Relaxed crystal structures

Na2CuBr4 (C2/m), relaxed in r2SCAN:
{"group": "C2/m", "cell": {"a": 8.417, "b": 11.355, "c": 4.127, "beta": 90.9}, "sites": [["Na", "4e", 0.25, 0.25, 0], ["Cu", "2c", 0, 0, 0.5], ["Br", "4h", 0, 0.2197, 0.5], ["Br", "4i", 0.2255, 0, 0.876]]}

Na2CuF4 (P21/c), relaxed in r2SCAN:
{"group": "P2_1/c", "cell": {"a": 3.271, "b": 9.198, "c": 5.592, "beta": 87.51}, "sites": [["Cu", "2a", 0, 0, 0], ["Na", "4e", 0.4845, 0.1825, 0.4173], ["F", "4e", 0.4243, 0.0503, 0.7646], ["F", "4e", -0.0104, 0.1918, 0.1254]]}

Rb2AuF4 (C2/c), relaxed in r2SCAN:
{"group": "C2/c", "cell": {"a": 13.216, "b": 7.066, "c": 6.213, "beta": 89.92}, "sites": [["Au", "4c", 0.25, 0.25, 0], ["Rb", "8f", 0.614, 0.2156, -0.0019], ["F", "8f", 0.4083, 0.184, -0.0037], ["F", "8f", 0.2754, 0.4706, 0.2162]]}

Li2CuF4 (C2/m), relaxed in r2SCAN:
{"group": "C2/m", "cell": {"a": 5.877, "b": 8.055, "c": 3.078, "beta": 94.66}, "sites": [["Li", "4e", 0.25, 0.25, 0], ["Cu", "2c", 0, 0, 0.5], ["F", "4h", 0, 0.2375, 0.5], ["F", "4i", 0.2346, 0, 0.9599]]}

Li2CuF4 (C2/c), relaxed in r2SCAN:
{"group": "I2/a", "cell": {"a": 6.068, "b": 8.092, "c": 5.9, "beta": 94.68}, "sites": [["Cu", "4a", 0, 0, 0], ["Li", "4c", 0.25, 0.75, 0.25], ["Li", "4e", 0.25, 0.3648, 0], ["F", "8f", -0.0151, 0.2352, 0.0099], ["F", "8f", 0.2253, -0.0058, 0.2465]]}

Li2CuF4 (P2/c), relaxed in r2SCAN:
{"group": "P2/c", "cell": {"a": 5.252, "b": 5.572, "c": 5.451, "beta": 116.93}, "sites": [["Cu", "2e", 0, 0.879, 0.25], ["Li", "2e", 0, 0.374, 0.25], ["Li", "2f", 0.5, 0.6305, 0.25], ["F", "4g", 0.2259, 0.1333, 0.4892], ["F", "4g", 0.2445, 0.6201, 0.4689]]}

Li2CuF4 (P2/c), relaxed in r2SCAN:
{"group": "P2/c", "cell": {"a": 5.177, "b": 5.8, "c": 5.297, "beta": 112.84}, "sites": [["Cu", "2e", 0, 0.8666, 0.25], ["Li", "2e", 0, 0.3861, 0.25], ["Li", "2f", 0.5, 0.1566, 0.25], ["F", "4g", 0.2482, 0.1021, 0.461], ["F", "4g", 0.2098, 0.64, 0.5027]]}
